Relaxed point defects in ZrTb5N6 (C2/m)

Each is one defect in a periodic cell, named by the atoms that it adds and removes. Nearby atoms may have rearranged, and its site needn't be the most stable one. Unless it was free, the lattice is the bulk crystal's, which may come from another functional.

O in place of one N atom (N35OTb30Zr6), relaxed in r2SCAN:
72
Lattice="0 -10.2823 0 -8.9234 5.1411 -0.0086 12.8761 -15.4234 -11.2179" pbc="T T T"
Zr 3.956 -17.135 -11.224
Tb 6.919 -15.422 -11.218
Zr 12.875 -15.421 -11.217
Zr 3.956 -13.708 -11.223
N 10.979 -22.268 -9.877
N 4.879 -18.854 -9.92
N 10.98 -18.857 -9.877
N 4.869 -15.421 -9.924
N 10.996 -15.421 -9.881
N 4.879 -11.988 -9.919
O 7.929 -20.563 -9.791
N 7.932 -17.153 -9.789
N 7.932 -13.69 -9.789
Tb 8.943 -18.825 -8.375
Tb 5.936 -17.135 -8.426
Tb 2.971 -15.421 -8.415
Tb 8.925 -15.422 -8.398
Tb 5.936 -13.708 -8.426
Tb 2.969 -11.995 -8.419
Tb 8.943 -12.018 -8.375
Tb 5.902 -10.28 -8.405
Tb 2.969 -8.566 -8.419
N 6.934 -18.86 -7.059
N 6.934 -11.982 -7.059
N 6.927 -15.422 -7.041
N 3.89 -10.28 -6.97
N 3.865 -17.136 -6.947
N 1.057 -15.421 -6.928
N 3.865 -13.707 -6.947
N 1.054 -12.008 -6.934
N 1.054 -8.552 -6.934
Tb 4.942 -15.421 -5.605
Zr 1.983 -13.708 -5.609
Tb -0.983 -11.992 -5.616
Tb 4.94 -11.995 -5.602
Zr 1.975 -10.28 -5.609
Tb -0.983 -8.568 -5.616
Tb 4.94 -8.565 -5.602
Zr 1.983 -6.852 -5.609
Tb -0.981 -5.139 -5.615
N 2.892 -11.991 -4.315
N 0.101 -10.28 -4.283
N 2.892 -8.57 -4.315
N 0.094 -6.852 -4.272
N 2.893 -5.139 -4.306
N 0.094 -3.426 -4.271
N -2.967 -8.564 -4.183
N -2.967 -5.139 -4.183
N -2.967 -1.714 -4.183
Tb 0.99 -11.994 -2.812
Tb -1.977 -10.28 -2.795
Tb -4.964 -8.569 -2.829
Tb 0.99 -8.567 -2.812
Tb -1.975 -6.855 -2.799
Tb -4.965 -5.139 -2.827
Tb 0.992 -5.139 -2.805
Tb -1.975 -3.424 -2.799
Tb -4.964 -1.709 -2.829
N -3.979 -6.843 -1.418
N -3.979 -3.435 -1.418
N -3.974 0.002 -1.435
N -0.908 -8.567 -1.299
N -7.024 -5.139 -1.331
N -0.92 -5.139 -1.292
N -7.027 -1.723 -1.331
N -0.908 -1.711 -1.298
N -7.027 1.727 -1.331
Tb -2.959 -8.567 -0.007
Tb -2.931 -5.139 -0.024
Tb -5.974 -3.403 -0.02
Tb -2.959 -1.711 -0.007
Tb -5.975 3.407 -0.02
